Relaxed surfaces of Ga4GeS4 (Pa-3)

Miller indices refer to the conventional cell with roughly a = 11.3 Å. A slab's termination, or an adsorbate's site, needn't be the most stable one. Unless it was free, the lattice is the bulk crystal's, which may come from another functional.

A (111) slab (64 Ga, 16 Ge and 64 S atoms), relaxed in r2SCAN with the first 54 atoms held:
144
Lattice="16.2948 0 0 8.1474 14.1117 0 0 0 27.2209" pbc="T T F"
S 14.223 0.389 11.446
S 1.373 1.599 11.446
S 8.846 12.123 11.446
Ga 6.645 2.851 11.585
Ga 10.503 4.329 11.585
Ga 7.294 6.931 11.585
Ga 19.91 6.791 11.76
Ga 12.221 7.586 11.76
Ga 16.754 13.847 11.76
Ga 14.163 4.459 11.95
S 16.295 9.408 11.978
Ga 21.647 10.036 11.95
Ga 13.075 13.728 11.95
Ge 8.147 4.704 12.273
Ga 0 0 12.509
Ga 17.573 3.708 12.465
S 14.292 6.713 12.482
S 19.63 9.021 12.482
Ga 10.719 11.151 12.465
S 14.962 12.489 12.482
Ga 20.592 13.365 12.465
S 5.407 1.582 13.066
S 12.221 3.891 13.066
S 6.814 8.638 13.066
S 8.886 1.159 13.622
S 15.556 3.545 13.599
S 4.708 5.837 13.622
S 10.848 7.116 13.622
S 21.741 11.7 13.599
S 11.587 12.979 13.599
S 12.221 0.812 14.155
S 2.74 3.122 14.155
S 9.481 10.178 14.155
Ga 8.147 4.704 14.712
S 17.628 6.326 14.739
S 12.96 9.794 14.739
S 18.297 12.103 14.739
Ga 6.869 0.996 14.756
Ga 11.997 5.451 14.756
Ga 5.576 7.665 14.756
Ge 0 0 14.947
S 16.295 9.408 15.243
Ga 10.279 0.245 15.27
Ga 3.22 5.087 15.27
Ga 10.943 8.779 15.27
Ga 15.836 4.969 15.461
Ga 20.369 11.23 15.461
Ga 12.68 12.025 15.461
Ga 13.939 0.374 15.636
Ga 1.502 1.853 15.636
Ga 9.001 11.885 15.636
S 6.775 3.105 15.775
S 10.219 4.315 15.775
S 7.449 6.692 15.775
S 16.953 5.738 6.88
S 12.788 10.672 6.88
S 19.143 11.813 6.88
S 9.493 0.903 7.321
S 4.183 5.439 7.321
S 10.766 7.77 7.321
Ga 16.295 9.408 7.386
S 12.889 0.401 8.115
S 2.051 2.749 8.115
S 9.503 10.962 8.115
Ga 18.51 5.139 8.443
Ga 15.368 5.73 8.374
Ga 11.49 9.624 8.443
Ga 19.943 10.445 8.374
Ga 13.573 12.049 8.374
Ga 18.884 13.46 8.443
S 0 0 8.482
Ga 9.017 2.299 8.949
Ga 5.63 5.154 8.949
Ga 9.796 6.659 8.949
Ge 8.147 4.704 8.967
S 14.789 7.756 9.089
S 18.478 8.93 9.089
S 15.617 11.537 9.089
Ga 3.685 1.858 9.37
Ga 16.549 2.107 9.44
Ga 12.844 2.262 9.37
Ga 7.914 9.992 9.37
Ga 9.845 12.838 9.44
Ga 22.49 13.278 9.44
Ge 14.716 3.744 9.667
Ge 21.989 10.872 9.667
Ge 12.179 13.607 9.667
S 7.462 1.165 10.263
S 11.555 5.879 10.263
S 5.426 7.067 10.263
S 10.838 2.315 10.455
S 4.734 3.568 10.455
S 8.871 8.228 10.455
Ge 17.934 5.645 10.872
Ge 12.217 9.87 10.872
Ge 18.734 12.709 10.872
Ga 16.033 7.316 11.003
Ga 18.237 10.227 11.003
Ga 14.614 10.68 11.003
Ga 17.976 8.135 16.218
Ga 14.352 8.588 16.218
Ga 16.556 11.5 16.218
Ge 13.855 6.107 16.349
Ge 20.373 8.945 16.349
Ge 14.656 13.171 16.349
S 3.414 1.136 16.766
S 13.604 2.388 16.766
S 7.424 10.587 16.766
S 16.981 3.538 16.957
S 10.869 11.749 16.957
S 21.035 12.936 16.957
Ge 9.726 0.96 17.554
Ge 4.115 5.208 17.554
Ge 10.6 7.943 17.554
Ga 7.894 2.597 17.781
Ga 10.099 5.538 17.781
Ga 6.449 5.977 17.781
Ga 11.599 2.441 17.851
Ga 4.462 2.846 17.851
Ga 8.381 8.824 17.851
S 16.972 7.278 18.132
S 14.112 9.886 18.132
S 17.8 11.059 18.132
Ge 0 0 18.254
Ga 15.426 2.405 18.272
Ga 22.794 12.157 18.272
Ga 10.665 13.662 18.272
S 8.147 4.704 18.739
Ga 13.705 5.355 18.778
Ga 19.017 6.766 18.847
Ga 12.646 8.371 18.847
Ga 21.099 9.192 18.778
Ga 17.221 13.086 18.847
Ga 14.08 13.677 18.778
S 6.097 1.955 19.106
S 11.553 4.302 19.106
S 6.792 7.854 19.106
Ga 16.295 9.408 19.834
S 14.949 3.801 19.9
S 21.824 11.046 19.9
S 12.112 13.377 19.9
S 13.446 7.003 20.34
S 19.802 8.143 20.34
S 15.636 13.077 20.34

A (111) slab (64 Ga, 16 Ge and 64 S atoms), relaxed in r2SCAN with the first 60 atoms held:
144
Lattice="16.2948 0 0 8.1474 14.1117 0 0 0 26.7122" pbc="T T F"
Ge 17.919 5.642 10.971
Ge 12.221 9.884 10.971
Ge 18.744 12.697 10.971
Ga 16.071 7.295 11.095
Ga 18.237 10.271 11.095
Ga 14.577 10.658 11.095
S 14.223 0.389 11.47
S 1.373 1.599 11.47
S 8.846 12.123 11.47
Ga 6.645 2.851 11.609
Ga 10.503 4.329 11.609
Ga 7.294 6.931 11.609
Ga 19.91 6.791 11.784
Ga 12.221 7.586 11.784
Ga 16.754 13.847 11.784
Ga 14.163 4.459 11.974
S 16.295 9.408 12.001
Ga 21.647 10.036 11.974
Ga 13.075 13.728 11.974
Ge 8.147 4.704 12.297
Ga 0 0 12.533
Ga 17.573 3.708 12.488
S 14.292 6.713 12.505
S 19.63 9.021 12.505
Ga 10.719 11.151 12.488
S 14.962 12.489 12.505
Ga 20.592 13.365 12.488
S 5.407 1.582 13.09
S 12.221 3.891 13.09
S 6.814 8.638 13.09
S 8.886 1.159 13.646
S 15.556 3.545 13.622
S 4.708 5.837 13.646
S 10.848 7.116 13.646
S 21.741 11.7 13.622
S 11.587 12.979 13.622
S 12.221 0.812 14.178
S 2.74 3.122 14.178
S 9.481 10.178 14.178
Ga 8.147 4.704 14.735
Ga 6.869 0.996 14.78
Ga 11.997 5.451 14.78
S 17.628 6.326 14.763
Ga 5.576 7.665 14.78
S 12.96 9.794 14.763
S 18.297 12.103 14.763
Ge 0 0 14.971
Ga 10.279 0.245 15.294
Ga 3.22 5.087 15.294
Ga 10.943 8.779 15.294
S 16.295 9.408 15.267
Ga 15.836 4.969 15.485
Ga 20.369 11.23 15.485
Ga 12.68 12.025 15.485
Ga 13.939 0.374 15.66
Ga 1.502 1.853 15.66
Ga 9.001 11.885 15.66
S 6.775 3.105 15.799
S 10.219 4.315 15.799
S 7.449 6.692 15.799
S 11.207 2.682 6.942
S 4.866 3.065 6.942
S 8.369 8.365 6.942
S 17.082 5.932 7.01
S 12.891 10.463 7.01
S 18.911 11.828 7.01
S 9.796 1.226 7.424
S 4.311 5.015 7.424
S 10.335 7.871 7.424
Ge 8.147 4.704 8
S 13.014 0.303 8.182
S 1.903 2.69 8.182
S 9.526 11.119 8.182
Ga 15.463 5.585 8.417
Ga 20.021 10.599 8.417
Ga 13.4 12.039 8.417
S 0 0 8.546
Ga 18.454 4.937 8.564
Ga 16.295 9.408 8.622
Ga 11.344 9.773 8.564
Ga 19.087 13.513 8.564
Ga 4.07 2.035 8.853
Ga 12.497 2.507 8.853
Ga 7.875 9.569 8.853
Ga 8.935 2.646 9.121
Ga 5.971 5.051 9.121
Ga 9.536 6.415 9.121
S 14.794 7.798 9.084
S 18.44 8.913 9.084
S 15.651 11.513 9.084
Ga 16.458 2.09 9.538
Ga 9.875 12.925 9.538
Ga 22.551 13.208 9.538
Ge 14.547 3.662 9.661
Ge 22.145 10.767 9.661
Ge 12.192 13.794 9.661
S 7.498 1.135 10.254
S 11.563 5.926 10.254
S 5.381 7.051 10.254
S 10.845 2.316 10.497
S 4.73 3.562 10.497
S 8.867 8.234 10.497
Ga 17.996 8.143 16.227
Ga 14.349 8.567 16.227
Ga 16.54 11.514 16.227
Ge 13.848 6.11 16.283
Ge 20.374 8.938 16.283
Ge 14.662 13.176 16.283
S 3.403 1.174 16.842
S 13.576 2.36 16.842
S 7.463 10.577 16.842
S 16.959 3.544 16.976
S 10.884 11.764 16.976
S 21.041 12.915 16.976
Ge 9.691 0.902 17.616
Ge 4.083 5.268 17.616
Ge 10.668 7.942 17.616
Ga 7.935 2.615 17.763
Ga 10.063 5.564 17.763
Ga 6.445 5.932 17.763
Ga 11.532 2.429 17.882
Ga 4.485 2.911 17.882
Ga 8.426 8.772 17.882
Ge 0 0 18.341
Ga 15.404 2.455 18.337
S 17.23 7.438 18.288
S 14.121 9.583 18.288
S 17.533 11.203 18.288
Ga 22.762 12.113 18.337
Ga 10.719 13.656 18.337
Ga 13.608 5.388 18.709
Ga 21.119 9.091 18.709
Ga 14.157 13.744 18.709
S 8.147 4.704 18.763
Ga 19.421 7.266 18.894
Ga 12.876 7.771 18.894
Ga 16.587 13.186 18.894
S 6.129 1.962 19.124
S 11.531 4.327 19.124
S 6.782 7.823 19.124
Ga 16.295 9.408 19.79
S 14.955 4.004 19.884
S 21.645 10.95 19.884
S 12.284 13.27 19.884

A (210) slab (64 Ga, 16 Ge and 64 S atoms), relaxed in r2SCAN:
144
Lattice="11.5222 0 0 0 25.7643 0 0 0 24.0874" pbc="T T F"
Ge 6.84 11.987 7.069
Ge 10.443 24.869 7.069
S 2.887 5.148 7.334
S 2.874 18.03 7.334
Ga 0.749 4.638 7.529
Ga 5.012 17.52 7.529
Ge 10.138 5.765 7.605
Ge 7.145 18.647 7.605
S 0.821 2.257 7.689
S 4.94 15.14 7.689
S 2.788 12.063 7.827
S 2.973 24.945 7.827
S 10.579 9.907 8.021
S 6.705 22.789 8.021
Ga 8.277 10.285 8.11
Ga 9.007 23.167 8.11
Ga 2.768 1.288 8.305
Ga 2.993 14.17 8.305
Ga 9.125 0.461 8.608
Ga 8.159 13.343 8.608
S 6.789 0.372 8.663
S 6.836 3.788 8.654
Ga 4.942 11.854 8.701
S 10.494 13.254 8.663
S 10.447 16.67 8.654
Ga 0.819 24.736 8.701
Ga 11.094 7.719 8.831
Ga 6.189 20.601 8.831
S 1.912 8.178 8.995
S 7.728 8.162 8.979
S 9.555 21.045 8.979
S 3.849 21.061 8.995
Ga 8.905 4.349 9.264
Ga 8.378 17.231 9.264
Ga 2.595 6 9.402
Ga 3.167 18.882 9.402
Ga 5.591 8.213 9.508
Ga 0.17 21.095 9.508
Ga 10.884 11.317 9.877
Ga 6.399 24.2 9.877
S 3.932 2.248 9.977
Ga 0.381 2.532 10.027
S 4.879 6.209 9.993
S 1.829 15.13 9.977
Ga 5.38 15.415 10.027
S 0.882 19.091 9.993
Ga 6.328 2.153 10.085
S 9.64 2.159 10.079
S 7.643 15.041 10.079
Ga 10.955 15.035 10.085
S 4.685 10.027 10.292
S 1.076 22.909 10.292
S 1.039 0.39 10.669
S 4.722 13.272 10.669
S 8.69 11.128 10.799
S 8.593 24.01 10.799
Ga 2.475 9.339 10.923
Ga 3.287 22.221 10.923
Ge 1.169 4.691 10.99
Ge 4.592 17.573 10.99
S 10.637 8.177 11.124
S 6.646 21.059 11.124
Ga 3.262 0.435 11.34
Ga 8.421 8.815 11.259
Ga 2.499 13.317 11.34
Ga 8.863 21.697 11.259
S 8.604 5.185 11.52
S 8.68 18.067 11.52
Ge 1.139 11.254 11.602
Ge 4.622 24.136 11.602
Ga 10.735 5.981 11.818
Ga 6.548 18.863 11.818
Ga 4.974 6.901 12.27
Ga 0.787 19.783 12.27
Ge 6.9 1.629 12.485
Ge 10.383 14.511 12.485
S 2.843 7.697 12.567
S 2.918 20.579 12.567
Ga 9.023 12.447 12.748
Ga 8.26 25.329 12.748
Ga 2.659 4.067 12.828
Ga 3.102 16.949 12.828
S 4.876 4.705 12.963
S 0.885 17.587 12.963
Ge 6.93 8.191 13.097
Ge 10.353 21.073 13.097
Ga 8.236 3.543 13.165
Ga 9.048 16.425 13.165
S 2.929 1.754 13.289
S 2.832 14.637 13.289
S 6.8 12.492 13.419
S 10.483 25.374 13.419
S 10.446 2.855 13.796
S 6.837 15.737 13.796
Ga 0.567 10.729 14.003
S 3.879 10.723 14.009
S 1.882 23.605 14.009
Ga 5.194 23.611 14.003
S 10.64 6.673 14.095
Ga 6.142 10.35 14.061
S 9.694 10.634 14.11
S 6.643 19.556 14.095
Ga 11.141 23.232 14.061
S 7.59 23.517 14.11
Ga 5.123 1.565 14.21
Ga 0.638 14.447 14.21
Ga 11.352 4.669 14.579
Ga 5.931 17.552 14.579
Ga 8.356 6.882 14.686
Ga 8.928 19.764 14.686
Ga 3.144 8.533 14.823
Ga 2.617 21.415 14.823
S 1.967 4.72 15.108
S 7.673 4.704 15.093
S 3.794 17.602 15.108
S 9.611 17.586 15.093
Ga 5.333 5.163 15.256
Ga 0.428 18.046 15.256
Ga 10.704 1.028 15.386
S 1.075 9.094 15.433
S 1.028 12.51 15.425
Ga 6.58 13.91 15.386
S 4.686 21.976 15.433
S 4.733 25.393 15.425
Ga 3.364 12.422 15.48
Ga 2.397 25.304 15.48
Ga 8.529 11.595 15.782
Ga 8.754 24.477 15.782
Ga 2.516 2.597 15.977
Ga 3.245 15.48 15.977
S 4.818 2.976 16.067
S 0.944 15.858 16.067
S 8.549 0.82 16.26
S 8.734 13.702 16.26
S 6.582 10.625 16.398
S 10.701 23.507 16.398
Ge 4.377 7.117 16.482
Ge 1.384 20 16.482
Ga 6.511 8.244 16.558
Ga 10.773 21.126 16.558
S 8.648 7.735 16.754
S 8.636 20.617 16.754
Ge 1.079 0.895 17.019
Ge 4.682 13.777 17.019

A (100) slab (32 Ga, 8 Ge and 32 S atoms), relaxed in r2SCAN with the first 24 atoms held:
72
Lattice="11.5222 0 0 0 11.5222 0 0 0 24.5717" pbc="T T F"
S 10.555 2.909 10.421
S 6.729 8.67 10.421
Ge 6.91 4.613 11.137
Ge 10.374 10.374 11.137
S 4.818 0.943 11.343
S 2.852 3.897 11.318
S 0.943 6.704 11.343
S 2.909 9.658 11.318
Ga 2.569 0.445 11.524
Ga 3.192 6.206 11.524
Ga 4.999 3.192 11.841
Ga 0.762 8.953 11.841
Ga 10.76 2.569 12.731
Ga 6.523 8.33 12.731
Ga 8.33 5.316 13.048
Ga 8.953 11.077 13.048
S 10.579 4.818 13.229
S 6.704 10.579 13.229
S 8.613 1.864 13.253
S 8.67 7.625 13.253
Ge 1.148 1.148 13.434
Ge 4.613 6.91 13.434
S 4.794 2.852 14.15
S 0.967 8.613 14.15
S 10.777 1.015 7.387
Ge 1.407 4.811 7.372
S 6.506 6.777 7.387
Ge 4.354 10.572 7.372
S 8.655 3.758 7.504
S 8.628 9.519 7.504
Ga 11.002 3.433 7.836
Ga 6.281 9.194 7.836
Ga 8.855 0.144 7.974
Ga 8.428 5.905 7.974
S 4.843 3.003 8.314
S 0.918 8.765 8.314
Ga 5.038 0.846 8.963
Ga 2.708 3.42 8.965
Ga 0.723 6.607 8.963
Ga 3.053 9.181 8.965
S 1.934 1.059 9.401
S 3.827 6.82 9.401
S 7.544 0.927 9.528
S 9.739 6.688 9.528
Ga 11.254 0.725 9.742
Ga 6.029 6.486 9.742
Ga 8.271 3.101 9.813
Ga 9.012 8.862 9.813
Ga 2.51 2.66 14.759
Ga 5.493 5.036 14.83
Ga 3.251 8.421 14.759
Ga 0.268 10.797 14.83
S 1.783 4.834 15.044
S 3.978 10.595 15.044
S 7.695 4.703 15.171
S 9.588 10.464 15.171
Ga 8.469 2.341 15.607
Ga 10.799 4.915 15.609
Ga 8.814 8.102 15.607
Ga 6.484 10.676 15.609
S 10.604 2.758 16.258
S 6.679 8.519 16.258
Ga 3.094 5.617 16.598
Ga 2.667 11.378 16.598
Ga 5.241 2.328 16.736
Ga 0.52 8.089 16.736
S 2.894 2.003 17.068
S 2.867 7.764 17.068
Ge 7.168 0.95 17.2
S 5.016 4.746 17.185
Ge 10.115 6.711 17.2
S 0.745 10.507 17.185

A (110) slab (64 Ga, 16 Ge and 64 S atoms), relaxed in r2SCAN:
144
Lattice="11.5222 0 0 0 16.2948 0 0 0 31.7118" pbc="T T F"
S 4.623 0.948 6.681
Ge 6.853 13.766 7.321
S 10.731 2.71 7.519
Ga 3.054 16.195 7.758
S 2.799 14.05 8.041
Ga 8.193 15.567 8.253
S 10.518 15.577 8.402
Ga 8.899 2.974 8.56
Ga 5.111 1.922 8.731
S 10.588 12.169 8.947
Ga 8.293 12.574 8.911
Ga 4.95 14.238 8.884
Ge 4.396 4.299 8.985
S 7.5 1.332 9.053
S 1.891 1.376 9.099
Ga 11.145 1.316 9.318
S 8.637 4.784 9.794
S 2.841 7.484 9.769
Ge 10.149 8.137 9.838
Ga 0.722 6.911 10.13
S 4.78 16.258 10.148
Ga 10.93 14.115 10.186
Ga 6.333 4.949 10.288
S 7.745 10.842 10.423
S 1.918 10.87 10.399
Ga 11.107 10.371 10.46
Ga 5.608 11.112 10.89
Ga 2.649 0.212 10.977
S 0.908 4.736 11.011
S 4.721 13.084 11.05
Ga 3.235 4.104 11.159
S 8.765 14.213 11.178
Ga 2.534 8.909 11.485
Ge 10.438 1.653 11.716
S 6.735 6.764 11.702
Ga 2.499 12.6 11.807
Ge 1.216 14.655 11.778
Ga 9.082 3.68 11.919
Ga 9.021 7.337 11.92
S 4.84 9.357 11.936
S 2.994 2.014 12.398
Ga 8.486 12.178 12.353
S 6.807 3.42 12.528
S 10.665 11.491 12.522
Ga 8.985 16.128 12.596
S 6.697 0.013 12.976
S 3.89 5.438 13.106
Ga 0.472 5.759 13.068
Ga 0.846 2.121 13.233
S 9.679 5.474 13.235
Ge 1.17 8.128 13.413
Ga 6.18 5.462 13.534
S 8.603 8.788 13.782
Ga 10.77 9.601 13.921
Ga 4.986 10.657 13.885
S 2.857 11.544 13.895
Ga 0.442 14.999 14.108
Ge 6.921 12.206 14.237
Ga 6.504 1.911 14.319
S 3.894 14.944 14.442
S 0.965 4.035 14.525
Ga 6.206 14.587 14.455
S 9.648 14.942 14.476
Ga 3.213 4.291 14.985
S 0.973 0.718 15.114
S 8.652 2.093 15.187
S 4.798 8.814 15.249
Ga 2.53 8.114 15.432
Ga 3.176 13.085 15.619
Ga 3.195 0.433 15.845
Ge 4.604 2.416 15.826
Ge 6.918 5.731 15.886
Ga 8.328 7.714 15.867
S 10.586 10.879 15.859
S 0.936 13.563 15.853
Ga 8.347 11.357 16.093
Ga 8.992 0.034 16.28
S 2.87 6.054 16.525
S 6.724 15.628 16.463
S 10.549 7.429 16.598
Ga 8.309 3.856 16.727
S 10.557 4.113 17.187
S 1.874 9.5 17.236
S 7.628 9.499 17.27
Ga 5.317 9.855 17.257
Ga 5.018 6.237 17.393
Ge 4.601 12.236 17.475
Ga 11.08 9.443 17.604
S 8.665 12.898 17.817
Ga 6.536 13.785 17.827
Ga 0.752 14.841 17.791
S 2.92 15.654 17.93
Ga 5.342 2.685 18.178
Ge 10.352 0.02 18.299
S 1.843 2.673 18.477
Ga 10.676 6.026 18.479
Ga 11.05 2.388 18.644
S 7.632 2.71 18.605
S 4.825 8.135 18.735
Ga 2.538 8.314 19.116
S 4.715 4.728 19.184
S 0.857 12.952 19.189
S 8.529 6.134 19.314
Ga 3.037 12.264 19.358
Ga 2.501 0.81 19.792
Ga 2.441 4.468 19.793
S 6.682 15.085 19.775
Ge 10.306 9.787 19.934
Ga 9.023 11.842 19.905
S 4.787 1.383 20.01
Ge 1.084 6.494 19.996
Ga 8.988 15.533 20.227
S 2.757 10.229 20.534
Ga 8.287 4.043 20.553
S 10.614 3.411 20.701
Ga 8.873 7.935 20.735
S 6.801 11.358 20.661
Ga 5.914 13.33 20.822
S 3.777 13.6 21.289
S 9.604 13.572 21.313
Ga 0.416 14.071 21.252
Ga 5.189 3.198 21.424
Ga 0.593 10.327 21.526
Ga 10.8 1.236 21.581
S 6.742 8.184 21.564
Ge 1.374 0.01 21.873
S 8.681 0.663 21.943
S 2.885 3.363 21.918
Ga 0.377 6.831 22.394
S 9.632 6.772 22.612
Ge 7.126 3.849 22.727
S 4.022 6.815 22.659
Ga 6.572 10.205 22.828
Ga 3.229 11.869 22.801
S 0.934 12.273 22.765
Ga 6.411 6.226 22.981
Ga 2.624 5.173 23.152
S 1.004 8.866 23.309
Ga 3.33 8.875 23.458
S 8.723 10.393 23.671
Ga 8.468 8.247 23.954
S 0.791 5.438 24.193
Ge 4.669 10.677 24.391
S 6.899 7.199 25.031
